Relaxed structures from a DFT study of Mo on Y's site in YAl3N4 (Cm)

They can include metastable forms and reference structures, such as a clean host or a free molecule. Learned potentials proposed many of the starting structures, and made any amorphous part.

A periodic cell (Al54MoN72Y17, charge +3), relaxed in r2SCAN:
144
Lattice="-6.4205 -3.2708 -10.0826 -5.9223 -11.4476 0.0128 -11.8446 6.5415 0.0256" pbc="T T T"
Y -12.319 -11.462 -10.049
Y -18.233 0.021 -10.041
N -12.209 -13.338 -8.879
N -18.132 1.892 -8.87
N -12.184 -9.828 -8.734
N -18.109 -8.165 -8.712
N -12.193 -6.542 -8.725
N -18.127 -4.899 -8.7
N -12.203 -3.275 -8.734
N -18.108 -1.613 -8.718
N -12.202 -0.004 -8.734
N -15.448 -9.808 -8.606
N -21.32 -8.172 -8.559
N -9.524 -8.181 -8.617
N -15.445 -6.535 -8.609
N -21.405 -4.925 -8.594
N -9.517 -4.907 -8.623
N -15.45 -3.268 -8.613
N -9.521 -1.633 -8.626
N -15.483 0.022 -8.617
Al -10.485 -9.804 -7.978
Al -16.401 -8.165 -7.976
Al -22.228 -6.571 -7.953
Al -10.502 -6.562 -7.976
Al -16.408 -4.904 -7.976
Al -10.52 -3.273 -7.983
Al -16.4 -1.644 -7.972
Al -10.506 0.023 -7.984
Al -16.307 1.671 -7.973
Al -13.682 -9.804 -7.639
Al -19.543 -8.172 -7.56
Al -13.681 -6.54 -7.619
Al -19.594 -4.898 -7.584
Al -7.817 -4.869 -7.64
Al -13.685 -3.276 -7.619
Al -7.821 -1.671 -7.642
Al -19.605 -1.633 -7.624
Al -13.669 -0.004 -7.608
N -13.515 -11.492 -6.717
N -7.59 -6.493 -6.727
N -7.618 -3.268 -6.679
N -13.552 -8.188 -6.626
N -19.496 -6.53 -6.579
N -13.556 -4.91 -6.621
N -19.488 -3.249 -6.6
N -13.562 -1.638 -6.633
N -13.557 1.629 -6.621
N -5.127 -1.64 -6.205
N -16.976 1.651 -6.187
N -11.04 -9.816 -6.115
N -16.978 -8.172 -6.1
N -11.033 -6.546 -6.108
N -16.977 -4.899 -6.098
N -11.048 -3.273 -6.121
N -16.957 -1.629 -6.105
N -11.045 -0.001 -6.117
Al -11.927 -11.448 -5.644
Al -11.933 -8.177 -5.596
Al -17.854 -6.535 -5.595
Al -11.938 -4.913 -5.598
Al -17.851 -3.258 -5.609
Al -6.008 -3.265 -5.64
Al -11.94 -1.637 -5.604
Al -17.841 0.008 -5.626
Al -11.936 1.631 -5.59
Y -9.082 -6.545 -5.058
Y -9.095 0.011 -5.072
Y -9.126 -9.831 -4.992
Y -15.046 -8.144 -5.007
Y -15.052 -4.907 -5.005
Y -9.124 -3.267 -5.034
Y -15.03 -1.663 -4.993
Y -3.226 -1.613 -5.004
Y -15.058 1.638 -5.015
N -8.967 -8.171 -3.685
N -8.982 -4.914 -3.703
N -8.981 -1.616 -3.713
N -14.909 -0.005 -3.675
N -8.981 1.64 -3.706
N -14.886 3.279 -3.671
N -8.903 -11.449 -3.585
N -14.942 -6.512 -3.605
N -6.306 -6.528 -3.603
N -12.251 -4.909 -3.552
N -14.947 -3.306 -3.599
N -6.291 -3.259 -3.602
N -12.258 -1.65 -3.564
N -6.277 0 -3.591
N -12.234 1.631 -3.559
N -12.236 -8.171 -3.544
N -18.124 -6.541 -3.511
N -18.13 -3.263 -3.517
Al -19.02 -4.904 -2.961
Al -7.276 -4.897 -2.957
Al -7.278 -1.627 -2.964
Al -7.276 1.642 -2.957
Al -7.269 -8.149 -2.942
Al -13.206 -6.528 -2.911
Al -13.208 -3.287 -2.911
Al -13.199 -0.008 -2.933
Al -13.188 3.25 -2.925
Al -10.454 -8.165 -2.574
Al -10.466 -4.91 -2.585
Al -4.525 -3.262 -2.586
Al -10.467 -1.638 -2.595
Al -16.391 0.028 -2.572
Al -4.524 0.005 -2.566
Al -10.463 1.605 -2.591
Al -16.42 -6.623 -2.547
Al -16.426 -3.187 -2.548
N -10.274 -9.819 -1.565
N -10.335 -6.541 -1.586
N -4.409 -4.889 -1.604
N -10.343 -3.271 -1.607
N -16.287 -1.597 -1.551
N -4.353 -1.618 -1.572
N -10.34 -0.012 -1.601
N -10.359 3.233 -1.569
N -16.426 -4.903 -1.321
N -7.803 -8.151 -1.06
N -7.831 -4.895 -1.091
N -7.832 -1.633 -1.1
N -13.756 -0.009 -1.058
N -7.838 1.639 -1.088
N -13.803 -6.52 -1.037
N -13.8 -3.288 -1.033
N -13.725 3.253 -1.043
N -1.669 0.004 -0.916
Al -8.726 -6.512 -0.561
Al -8.728 -3.264 -0.579
Al -8.725 -0.005 -0.578
Al -8.726 3.258 -0.562
Al -8.725 -9.718 -0.499
Al -2.802 -1.723 -0.505
Al -14.649 -1.624 -0.541
Al -14.645 1.617 -0.541
Al -14.612 -4.903 -0.441
Y -11.837 -6.533 0.023
Mo -17.772 -4.905 0.022
Y -5.912 -4.905 0.005
Y -11.827 -3.259 0.019
Y -5.92 -1.64 0.002
Y -11.819 0.001 0.023
Y -5.912 1.63 -0.001

A periodic cell (Al54MoN72Y17, charge +1, atomic moments summing to 1.7 μB), relaxed in r2SCAN:
144
Lattice="-6.4205 -3.2708 -10.0826 -5.9223 -11.4476 0.0128 -11.8446 6.5415 0.0256" pbc="T T T"
Y -18.264 -9.806 -10.051
Y -12.326 -8.218 -10.067
Y -18.246 -3.226 -10.053
Y -12.322 -11.556 -10.042
Y -18.237 0.109 -10.03
N -12.188 -13.331 -8.767
N -18.114 1.887 -8.759
N -12.182 -9.878 -8.738
N -18.094 -8.165 -8.71
N -12.186 -6.565 -8.728
N -18.119 -4.882 -8.714
N -12.199 -3.28 -8.732
N -18.109 -1.567 -8.725
N -12.194 -0.006 -8.725
N -15.438 -9.818 -8.599
N -21.304 -8.174 -8.56
N -9.522 -8.186 -8.615
N -15.44 -6.536 -8.6
N -21.39 -4.936 -8.585
N -9.513 -4.903 -8.621
N -15.45 -3.257 -8.604
N -9.513 -1.646 -8.623
N -15.47 0.035 -8.604
Al -10.483 -9.829 -7.985
Al -16.39 -8.175 -7.972
Al -22.303 -6.6 -7.956
Al -10.485 -6.553 -7.984
Al -16.408 -4.897 -7.976
Al -10.5 -3.276 -7.986
Al -16.406 -1.614 -7.974
Al -10.487 0 -7.986
Al -16.384 1.701 -7.972
Al -13.667 -9.833 -7.631
Al -19.553 -8.172 -7.579
Al -13.672 -6.55 -7.621
Al -19.597 -4.901 -7.599
Al -7.762 -4.847 -7.632
Al -13.68 -3.273 -7.618
Al -7.762 -1.697 -7.632
Al -19.595 -1.615 -7.62
Al -13.676 0.007 -7.613
N -13.519 -11.495 -6.679
N -7.599 -6.497 -6.694
N -13.544 -8.198 -6.633
N -19.465 -6.531 -6.598
N -13.553 -4.915 -6.628
N -7.649 -3.271 -6.594
N -19.476 -3.249 -6.621
N -13.561 -1.633 -6.631
N -13.534 1.635 -6.62
N -11.04 -9.821 -6.115
N -16.959 -8.175 -6.097
N -11.037 -6.546 -6.112
N -16.971 -4.896 -6.104
N -11.064 -3.274 -6.123
N -16.964 -1.624 -6.106
N -5.118 -1.645 -6.145
N -11.037 -0.008 -6.114
N -16.968 1.652 -6.125
Al -11.924 -11.458 -5.621
Al -11.928 -8.183 -5.602
Al -17.846 -6.537 -5.59
Al -11.94 -4.915 -5.602
Al -17.854 -3.257 -5.604
Al -6.019 -3.267 -5.599
Al -11.944 -1.636 -5.604
Al -17.846 0.016 -5.606
Al -11.922 1.63 -5.592
Y -9.094 0.002 -5.053
Y -9.115 -9.818 -5.015
Y -15.032 -8.161 -5.005
Y -20.963 -6.536 -4.986
Y -9.09 -6.536 -5.049
Y -15.049 -4.906 -5.011
Y -9.157 -3.269 -5.003
Y -15.043 -1.652 -4.999
Y -15.04 1.634 -5.016
N -8.972 -8.169 -3.687
N -8.983 -4.918 -3.677
N -8.982 -1.616 -3.682
N -14.906 -0.005 -3.667
N -8.981 1.635 -3.691
N -14.887 3.27 -3.665
N -8.938 -11.448 -3.636
N -14.93 -6.521 -3.627
N -6.309 -6.53 -3.584
N -12.244 -4.91 -3.553
N -14.935 -3.295 -3.625
N -6.299 -3.262 -3.562
N -12.248 -1.648 -3.557
N -6.297 0 -3.576
N -12.23 1.628 -3.557
N -12.238 -8.173 -3.549
N -18.138 -6.543 -3.536
N -18.144 -3.263 -3.543
Al -7.269 -8.158 -2.939
Al -13.207 -6.532 -2.913
Al -19.064 -4.905 -2.945
Al -7.275 -4.9 -2.939
Al -13.21 -3.284 -2.914
Al -7.277 -1.631 -2.942
Al -13.199 -0.007 -2.927
Al -7.277 1.639 -2.946
Al -13.185 3.256 -2.92
Al -10.453 -8.174 -2.572
Al -10.466 -4.915 -2.567
Al -4.525 -3.265 -2.578
Al -10.468 -1.633 -2.572
Al -16.39 0.015 -2.558
Al -4.534 0.001 -2.583
Al -10.465 1.621 -2.575
Al -16.413 -6.582 -2.541
Al -16.418 -3.228 -2.542
N -10.293 -9.822 -1.58
N -10.339 -6.549 -1.576
N -4.408 -4.894 -1.595
N -10.343 -3.273 -1.59
N -16.28 -1.611 -1.558
N -4.369 -1.619 -1.586
N -10.338 -0.006 -1.587
N -10.352 3.248 -1.574
N -16.385 -4.905 -1.448
N -7.815 -8.164 -1.066
N -7.835 -4.902 -1.071
N -7.832 -1.632 -1.074
N -13.758 -0.009 -1.056
N -7.835 1.641 -1.075
N -13.792 -6.523 -1.045
N -13.792 -3.286 -1.044
N -1.775 0.002 -1.027
N -13.734 3.26 -1.047
Al -8.72 -6.536 -0.554
Al -8.725 -3.269 -0.561
Al -8.724 0 -0.561
Al -8.731 3.268 -0.555
Al -8.701 -9.78 -0.535
Al -14.651 -4.903 -0.472
Al -2.777 -1.665 -0.543
Al -14.654 -1.63 -0.539
Al -14.639 1.631 -0.541
Mo -17.79 -4.903 -0.066
Y -11.839 -3.256 0.026
Y -5.902 -1.652 0.008
Y -5.9 1.629 0.004

A periodic cell (Al54MoN72Y17, charge -1, atomic moments summing to 1.6 μB), relaxed in r2SCAN:
144
Lattice="-6.4205 -3.2708 -10.0826 -5.9223 -11.4476 0.0128 -11.8446 6.5415 0.0256" pbc="T T T"
Y -18.263 -9.807 -10.05
Y -12.325 -8.262 -10.069
Y -18.25 -6.504 -10.052
N -12.192 -9.928 -8.757
N -12.182 -13.324 -8.719
N -18.08 -8.159 -8.721
N -12.192 -6.588 -8.736
N -18.108 -4.847 -8.729
N -12.203 -3.293 -8.731
N -18.117 -1.506 -8.748
N -12.189 -0.007 -8.725
N -18.104 1.901 -8.7
N -15.437 -9.822 -8.602
N -21.284 -8.169 -8.559
N -9.533 -8.192 -8.622
N -15.439 -6.531 -8.606
N -21.373 -4.936 -8.588
N -9.518 -4.906 -8.621
N -15.453 -3.243 -8.608
N -9.52 -1.647 -8.616
N -15.451 0.046 -8.599
Al -10.499 -9.857 -8.002
Al -16.383 -8.177 -7.975
Al -22.346 -6.616 -7.96
Al -10.484 -6.557 -7.998
Al -16.406 -4.879 -7.979
Al -10.493 -3.281 -7.994
Al -16.428 -1.574 -7.991
Al -10.478 -0.01 -7.99
Al -16.413 1.727 -7.974
Al -13.657 -9.858 -7.633
Al -19.553 -8.165 -7.599
Al -13.676 -6.557 -7.626
Al -19.595 -4.891 -7.622
Al -7.733 -4.829 -7.632
Al -13.687 -3.272 -7.62
Al -7.722 -1.708 -7.636
Al -19.587 -1.592 -7.634
Al -13.68 0.013 -7.621
N -13.526 -11.493 -6.651
N -7.612 -6.493 -6.676
N -13.548 -8.205 -6.643
N -19.442 -6.522 -6.633
N -13.57 -4.92 -6.629
N -7.665 -3.268 -6.554
N -19.466 -3.241 -6.644
N -13.561 -1.63 -6.634
N -13.518 1.643 -6.63
N -11.045 -9.822 -6.121
N -16.948 -8.178 -6.107
N -11.049 -6.545 -6.122
N -16.963 -4.887 -6.113
N -11.076 -3.278 -6.128
N -16.974 -1.614 -6.116
N -5.104 -1.647 -6.106
N -11.036 -0.013 -6.118
N -16.964 1.65 -6.094
Al -11.92 -11.466 -5.611
Al -11.934 -8.187 -5.612
Al -17.841 -6.536 -5.602
Al -11.954 -4.917 -5.61
Al -17.859 -3.252 -5.605
Al -6.019 -3.266 -5.585
Al -11.948 -1.635 -5.609
Al -17.856 0.022 -5.599
Al -11.915 1.631 -5.599
Y -9.107 -6.535 -5.053
Y -9.11 -9.805 -5.041
Y -15.031 -8.167 -4.998
Y -20.931 -6.543 -5.006
Y -15.057 -4.911 -4.989
Y -9.174 -3.274 -4.994
Y -15.055 -1.644 -5.012
Y -9.097 -0.007 -5.048
Y -15.028 1.634 -5.028
N -8.963 -11.441 -3.684
N -8.985 -8.166 -3.698
N -8.987 -4.924 -3.67
N -8.98 -1.625 -3.67
N -14.905 0 -3.675
N -8.979 1.622 -3.692
N -14.9 3.264 -3.677
N -12.251 -8.174 -3.561
N -18.171 -6.552 -3.596
N -14.951 -6.536 -3.622
N -6.318 -6.532 -3.582
N -12.252 -4.91 -3.558
N -18.161 -3.265 -3.564
N -14.926 -3.272 -3.641
N -6.308 -3.267 -3.55
N -12.239 -1.643 -3.561
N -6.309 -0.002 -3.572
N -12.23 1.625 -3.568
Al -7.28 -8.165 -2.943
Al -13.228 -6.537 -2.913
Al -19.093 -4.922 -2.912
Al -7.277 -4.902 -2.935
Al -13.212 -3.273 -2.918
Al -7.274 -1.636 -2.937
Al -13.2 -0.005 -2.93
Al -7.277 1.631 -2.944
Al -13.195 3.262 -2.929
Al -10.462 -8.173 -2.58
Al -10.473 -4.917 -2.566
Al -4.53 -3.267 -2.584
Al -10.467 -1.634 -2.565
Al -16.391 0.013 -2.56
Al -4.533 0.003 -2.6
Al -10.462 1.621 -2.574
Al -16.465 -6.546 -2.501
Al -16.421 -3.235 -2.534
N -10.325 -9.812 -1.597
N -10.348 -6.547 -1.58
N -4.419 -4.897 -1.603
N -10.34 -3.276 -1.588
N -16.258 -1.596 -1.573
N -4.392 -1.621 -1.606
N -10.335 -0.011 -1.587
N -10.331 3.225 -1.59
N -16.285 -4.876 -1.534
N -7.846 -8.156 -1.082
N -7.839 -4.903 -1.067
N -7.828 -1.633 -1.066
N -13.754 -0.002 -1.062
N -1.906 0.019 -1.098
N -7.826 1.636 -1.072
N -13.768 3.246 -1.071
N -13.779 -6.528 -1.046
N -13.763 -3.269 -1.05
Al -8.706 -9.798 -0.557
Al -8.721 -6.544 -0.556
Al -8.72 -3.271 -0.557
Al -2.768 -1.64 -0.583
Al -8.722 0.001 -0.557
Al -14.645 1.636 -0.55
Al -8.735 3.267 -0.559
Al -14.652 -4.889 -0.495
Al -14.652 -1.624 -0.543
Mo -17.809 -4.981 -0.217
Y -5.91 -8.392 0.008
Y -5.889 -1.672 0.006
Y -11.824 0.095 0.024
Y -5.894 1.626 0.009
Y -11.832 3.498 -0.003

A periodic cell (Al54MoN72Y17, atomic moments summing to 0.9 μB), relaxed in r2SCAN:
144
Lattice="-6.4205 -3.2708 -10.0826 -5.9223 -11.4476 0.0128 -11.8446 6.5415 0.0256" pbc="T T T"
Y -12.327 -11.66 -10.052
Y -12.324 -8.258 -10.064
Y -18.246 -3.184 -10.052
Y -18.272 -9.806 -10.049
Y -18.24 0.217 -10.038
N -12.184 -9.929 -8.753
N -12.172 -13.374 -8.711
N -18.08 -8.159 -8.719
N -12.184 -6.584 -8.737
N -18.113 -4.86 -8.728
N -12.197 -3.289 -8.736
N -18.111 -1.514 -8.74
N -12.186 -0.01 -8.727
N -18.099 1.932 -8.7
N -15.434 -9.822 -8.598
N -21.279 -8.173 -8.554
N -9.526 -8.194 -8.618
N -15.438 -6.531 -8.601
N -21.379 -4.946 -8.583
N -9.507 -4.905 -8.626
N -15.452 -3.244 -8.605
N -9.505 -1.653 -8.628
N -15.459 0.049 -8.6
Al -10.49 -9.852 -7.996
Al -16.381 -8.177 -7.976
Al -10.48 -6.558 -7.994
Al -16.407 -4.886 -7.983
Al -10.49 -3.28 -7.993
Al -16.416 -1.584 -7.984
Al -10.475 -0.009 -7.991
Al -16.405 1.729 -7.96
Al -22.323 -6.624 -7.946
Al -13.655 -9.856 -7.635
Al -19.545 -8.169 -7.588
Al -13.669 -6.556 -7.628
Al -19.594 -4.897 -7.613
Al -7.732 -4.827 -7.621
Al -13.68 -3.272 -7.623
Al -7.729 -1.719 -7.621
Al -19.588 -1.595 -7.63
Al -13.675 0.011 -7.618
N -13.517 -11.503 -6.664
N -7.601 -6.492 -6.68
N -13.54 -8.206 -6.644
N -19.445 -6.526 -6.614
N -13.558 -4.919 -6.634
N -19.467 -3.242 -6.64
N -13.56 -1.631 -6.633
N -13.516 1.638 -6.625
N -7.668 -3.273 -6.544
N -11.042 -9.824 -6.119
N -16.947 -8.176 -6.102
N -11.041 -6.546 -6.119
N -16.965 -4.89 -6.112
N -11.072 -3.277 -6.13
N -16.965 -1.615 -6.111
N -5.108 -1.647 -6.11
N -11.03 -0.014 -6.116
N -16.957 1.653 -6.088
Al -11.919 -11.464 -5.611
Al -11.927 -8.187 -5.61
Al -17.837 -6.537 -5.599
Al -11.946 -4.917 -5.609
Al -6.02 -3.268 -5.578
Al -17.854 -3.249 -5.615
Al -11.945 -1.636 -5.608
Al -17.846 0.023 -5.597
Al -11.912 1.628 -5.595
Y -9.096 -6.526 -5.051
Y -9.11 -9.806 -5.038
Y -15.023 -8.166 -5.007
Y -20.941 -6.544 -4.998
Y -15.052 -4.906 -5.008
Y -9.18 -3.268 -4.985
Y -15.048 -1.649 -5.004
Y -9.09 -0.006 -5.05
Y -15.022 1.632 -5.018
N -8.953 -11.441 -3.671
N -8.98 -8.164 -3.697
N -8.987 -4.92 -3.664
N -8.982 -1.615 -3.667
N -14.905 -0.006 -3.667
N -8.98 1.631 -3.692
N -14.889 3.267 -3.666
N -12.243 -8.172 -3.554
N -18.148 -6.546 -3.56
N -14.936 -6.526 -3.633
N -6.314 -6.527 -3.58
N -12.249 -4.909 -3.555
N -18.154 -3.256 -3.567
N -14.941 -3.289 -3.631
N -12.247 -1.65 -3.557
N -6.303 0.002 -3.569
N -12.229 1.623 -3.562
N -6.304 -3.262 -3.543
Al -19.077 -4.901 -2.977
Al -7.276 -8.153 -2.942
Al -13.216 -6.533 -2.914
Al -7.276 -4.898 -2.931
Al -13.22 -3.283 -2.915
Al -7.276 -1.632 -2.934
Al -13.2 -0.01 -2.925
Al -7.278 1.637 -2.944
Al -13.187 3.252 -2.92
Al -10.454 -8.172 -2.576
Al -10.472 -4.916 -2.56
Al -4.525 -3.266 -2.578
Al -10.471 -1.631 -2.563
Al -16.391 0.015 -2.556
Al -4.531 0.003 -2.594
Al -10.464 1.621 -2.573
Al -16.424 -6.585 -2.536
Al -16.43 -3.224 -2.535
N -10.296 -9.818 -1.591
N -10.349 -6.548 -1.573
N -4.41 -4.895 -1.596
N -10.346 -3.272 -1.584
N -16.274 -1.601 -1.563
N -4.369 -1.617 -1.596
N -10.337 -0.006 -1.583
N -10.346 3.236 -1.581
N -16.381 -4.905 -1.49
N -7.829 -8.15 -1.078
N -7.838 -4.9 -1.063
N -7.83 -1.63 -1.064
N -13.755 -0.012 -1.056
N -1.819 0.002 -1.09
N -7.829 1.643 -1.072
N -13.743 3.246 -1.056
N -13.796 -6.522 -1.048
N -13.797 -3.289 -1.047
Al -8.688 -9.782 -0.557
Al -8.72 -6.539 -0.553
Al -8.723 -3.268 -0.555
Al -2.762 -1.664 -0.564
Al -8.722 0.004 -0.557
Al -8.736 3.269 -0.552
Al -14.667 -4.903 -0.472
Al -14.659 -1.63 -0.538
Al -14.637 1.631 -0.544
Mo -17.833 -4.903 -0.171
Y -11.847 -3.243 0.026
Y -5.89 -1.667 0.004
Y -5.889 1.625 0.002

A periodic cell (Al54MoN72Y17, charge +2, atomic moments summing to 0.9 μB), relaxed in r2SCAN:
144
Lattice="-6.4205 -3.2708 -10.0826 -5.9223 -11.4476 0.0128 -11.8446 6.5415 0.0256" pbc="T T T"
Y -18.264 -9.807 -10.052
Y -12.328 -8.191 -10.066
Y -18.256 -6.534 -10.055
Y -18.241 -3.257 -10.051
Y -12.319 -11.496 -10.039
Y -18.235 0.047 -10.03
N -12.197 -13.32 -8.81
N -18.123 1.871 -8.802
N -12.182 -9.848 -8.726
N -18.106 -8.169 -8.706
N -12.19 -6.552 -8.718
N -18.124 -4.897 -8.701
N -12.201 -3.278 -8.726
N -18.108 -1.599 -8.714
N -12.2 -0.005 -8.725
N -15.443 -9.814 -8.596
N -21.326 -8.175 -8.562
N -9.521 -8.184 -8.609
N -15.443 -6.539 -8.597
N -21.394 -4.926 -8.583
N -9.518 -4.907 -8.617
N -15.45 -3.268 -8.601
N -9.52 -1.639 -8.619
N -15.475 0.021 -8.605
Al -10.481 -9.814 -7.971
Al -16.399 -8.172 -7.967
Al -22.262 -6.576 -7.952
Al -10.493 -6.558 -7.974
Al -16.409 -4.906 -7.969
Al -10.51 -3.275 -7.978
Al -16.401 -1.636 -7.965
Al -10.498 0.011 -7.98
Al -16.343 1.672 -7.972
Al -13.677 -9.816 -7.625
Al -19.553 -8.174 -7.565
Al -13.677 -6.546 -7.611
Al -19.595 -4.902 -7.584
Al -7.8 -4.869 -7.634
Al -13.682 -3.278 -7.612
Al -7.802 -1.676 -7.635
Al -19.601 -1.629 -7.613
Al -13.673 -0.004 -7.604
N -13.52 -11.49 -6.69
N -7.596 -6.501 -6.702
N -13.549 -8.192 -6.619
N -19.484 -6.534 -6.582
N -13.554 -4.914 -6.616
N -19.482 -3.253 -6.602
N -7.627 -3.271 -6.646
N -13.562 -1.639 -6.624
N -13.55 1.63 -6.616
N -5.122 -1.642 -6.174
N -16.974 1.649 -6.158
N -11.038 -9.82 -6.106
N -16.972 -8.175 -6.093
N -11.035 -6.548 -6.103
N -16.975 -4.902 -6.094
N -11.052 -3.275 -6.114
N -16.962 -1.63 -6.099
N -11.044 -0.005 -6.11
Al -11.927 -11.454 -5.625
Al -11.93 -8.182 -5.59
Al -17.853 -6.539 -5.582
Al -11.937 -4.915 -5.593
Al -17.853 -3.262 -5.595
Al -6.012 -3.267 -5.62
Al -11.942 -1.639 -5.597
Al -17.844 0.008 -5.611
Al -11.932 1.629 -5.586
Y -9.098 0.007 -5.055
Y -9.117 -9.829 -4.991
Y -15.044 -8.154 -4.998
Y -9.088 -6.542 -5.045
Y -15.052 -4.908 -5
Y -9.132 -3.27 -5.019
Y -15.039 -1.66 -4.988
Y -3.211 -1.621 -5.005
Y -15.053 1.632 -5.01
N -8.967 -8.171 -3.677
N -8.981 -4.914 -3.686
N -8.98 -1.62 -3.694
N -14.907 -0.006 -3.664
N -8.979 1.637 -3.691
N -14.886 3.272 -3.663
N -8.916 -11.451 -3.597
N -14.936 -6.519 -3.61
N -6.306 -6.53 -3.589
N -14.941 -3.301 -3.606
N -6.293 -3.262 -3.58
N -12.252 -1.651 -3.554
N -6.285 -0.001 -3.578
N -12.231 1.627 -3.552
N -12.235 -8.174 -3.538
N -18.131 -6.544 -3.515
N -12.246 -4.911 -3.546
N -18.136 -3.265 -3.521
Al -7.264 -8.157 -2.934
Al -13.207 -6.532 -2.907
Al -19.039 -4.907 -2.925
Al -7.274 -4.9 -2.943
Al -13.209 -3.287 -2.908
Al -7.275 -1.631 -2.948
Al -13.198 -0.009 -2.925
Al -7.275 1.639 -2.944
Al -13.184 3.253 -2.919
Al -10.451 -8.173 -2.564
Al -10.464 -4.913 -2.571
Al -4.523 -3.264 -2.575
Al -10.466 -1.638 -2.579
Al -16.39 0.02 -2.56
Al -4.527 0.001 -2.567
Al -10.464 1.612 -2.577
Al -16.416 -6.593 -2.532
Al -16.422 -3.22 -2.533
N -10.278 -9.823 -1.566
N -10.336 -6.546 -1.575
N -4.407 -4.893 -1.593
N -10.342 -3.273 -1.592
N -4.356 -1.621 -1.573
N -10.337 -0.011 -1.588
N -10.357 3.24 -1.564
N -16.286 -1.606 -1.546
N -16.419 -4.906 -1.394
N -7.803 -8.159 -1.056
N -7.832 -4.901 -1.075
N -7.828 -1.636 -1.081
N -13.756 -0.009 -1.051
N -7.834 1.637 -1.074
N -13.801 -6.524 -1.036
N -13.8 -3.288 -1.034
N -1.71 0.001 -0.957
N -13.724 3.255 -1.04
Al -8.723 -6.527 -0.551
Al -8.725 -3.268 -0.563
Al -8.722 -0.005 -0.562
Al -8.728 3.259 -0.554
Al -8.698 -9.766 -0.517
Al -14.642 -4.905 -0.462
Al -2.775 -1.681 -0.525
Al -14.652 -1.627 -0.535
Al -14.641 1.625 -0.535
Mo -17.755 -4.905 0.038
Y -5.905 -1.646 0.01
Y -5.901 1.628 0.007

A periodic cell (Al27MoN36Y8, charge +3), relaxed in HSE06:
72
Lattice="0 -9.8123 0 9.1326 0 5.0285 -8.6343 -4.9061 5.0669" pbc="T T T"
N 0.112 -8.439 1.157
N 0.112 -1.374 1.161
N 0.146 -4.905 1.304
Al 1.943 -8.21 2.072
Al 1.851 -4.904 2.074
Al 1.944 -1.597 2.074
Al -1.417 -11.413 2.439
Al -1.418 -8.213 2.438
Al -1.355 -4.908 2.401
N -1.212 -9.812 3.398
N -1.199 -6.577 3.362
N 4.709 -4.908 3.423
N -1.197 -3.238 3.361
N 4.762 -8.19 3.472
N 4.761 -1.627 3.472
N 1.293 -8.182 3.865
N 1.288 -4.903 3.929
N 1.294 -1.623 3.866
N -4.631 -9.808 3.968
N -4.652 -6.513 4.001
N -4.649 -3.293 4.001
N 7.461 -9.807 4.116
Al 0.403 -9.809 4.429
Al 0.417 -6.545 4.394
Al 0.417 -3.262 4.395
Al -5.519 -11.442 4.482
Al -5.521 -8.178 4.483
Al 6.32 -8.083 4.529
Al 6.32 -4.904 4.458
Al 6.32 -1.726 4.529
Al -5.488 -4.902 4.585
Y 3.205 -8.157 5.043
Y -2.675 -6.525 5.046
Y 3.206 -4.907 5.042
Y -2.673 -3.288 5.044
Y 3.205 -1.655 5.043
Y -8.611 -11.463 5.065
Y -2.695 -9.814 5.051
Y -8.611 -8.156 5.066
N -2.568 -11.467 6.378
N 3.328 -9.813 6.358
N -2.569 -8.16 6.378
N 3.307 -6.519 6.431
N 3.309 -3.295 6.431
N -5.853 -11.47 6.513
N 0.098 -9.81 6.472
N 6.001 -8.165 6.496
N -5.854 -8.15 6.514
N 0.128 -6.548 6.501
N -2.488 -4.907 6.454
N 5.999 -4.905 6.495
N 0.128 -3.261 6.502
N 6.001 -1.644 6.495
N -5.752 -4.903 6.56
Al -0.864 -11.435 7.128
Al 5.018 -9.811 7.126
Al -0.864 -8.186 7.128
Al -0.757 -4.904 7.063
Al 5.028 -6.51 7.152
Al 5.029 -3.3 7.152
Al 1.83 -13.007 7.492
Al -4.024 -11.456 7.514
Al 1.855 -9.814 7.478
Al -4.025 -8.172 7.514
Al 1.828 -6.621 7.493
Al -3.98 -4.908 7.548
N 1.979 -11.427 8.497
N 1.977 -8.202 8.498
N 1.818 -4.905 8.741
N -1.392 -11.431 9.016
N -1.392 -8.188 9.016
Mo 0.473 -4.908 10.065

A periodic cell (Al27MoN36Y8, charge +2, net moment 1 μB), relaxed in HSE06:
72
Lattice="0 -9.8123 0 9.1326 0 5.0285 -8.6343 -4.9061 5.0669" pbc="T T T"
N 0.125 -8.415 1.216
N 0.125 -1.395 1.218
N 0.146 -4.906 1.3
Al 1.907 -8.213 2.068
Al 1.851 -4.904 2.073
Al 1.907 -1.596 2.069
Al -1.393 -11.409 2.434
Al -1.393 -8.215 2.434
Al -1.346 -4.906 2.409
N -1.22 -9.812 3.423
N -1.199 -6.569 3.372
N 4.711 -4.907 3.422
N -1.197 -3.241 3.372
N 4.758 -8.191 3.462
N 4.757 -1.623 3.462
N 1.296 -8.183 3.889
N 1.29 -4.904 3.933
N 1.296 -1.625 3.89
N -4.637 -9.81 3.969
N -4.65 -6.517 3.993
N -4.65 -3.291 3.993
Al 0.401 -9.81 4.443
Al 0.414 -6.546 4.414
Al 0.414 -3.263 4.415
Al -5.525 -11.445 4.481
Al -5.525 -8.176 4.481
Al 6.347 -8.128 4.499
Al 6.326 -4.904 4.454
Al 6.346 -1.681 4.499
Al -5.515 -4.904 4.555
Y 3.215 -8.162 5.043
Y -2.678 -6.526 5.043
Y 3.21 -4.906 5.039
Y -2.679 -3.287 5.042
Y 3.215 -1.651 5.043
Y -8.614 -11.485 5.073
Y -2.705 -9.813 5.056
Y -8.614 -8.137 5.075
N -2.567 -11.467 6.38
N 3.333 -9.812 6.363
N -2.568 -8.16 6.38
N 3.315 -6.52 6.421
N -2.503 -4.907 6.44
N 3.315 -3.292 6.421
N -5.849 -11.468 6.517
N 0.098 -9.811 6.482
N -5.85 -8.153 6.517
N 6.006 -8.17 6.495
N 0.121 -6.547 6.498
N -5.766 -4.904 6.546
N 6.006 -4.904 6.494
N 0.121 -3.264 6.498
N 6.006 -1.639 6.493
Al -0.861 -11.442 7.129
Al 5.029 -9.81 7.126
Al -0.86 -8.181 7.129
Al 5.036 -6.519 7.143
Al -0.781 -4.905 7.103
Al 5.036 -3.29 7.143
Al 1.836 -13.037 7.503
Al -4.027 -11.459 7.513
Al 1.858 -9.813 7.482
Al -4.028 -8.167 7.513
Al 1.835 -6.589 7.502
Al -3.998 -4.907 7.532
N 1.977 -11.432 8.495
N 1.976 -8.194 8.496
N 1.828 -4.907 8.658
N -1.392 -11.434 9.015
N -1.392 -8.185 9.015
N -1.216 -4.903 9.133
Mo 0.494 -4.906 10.073
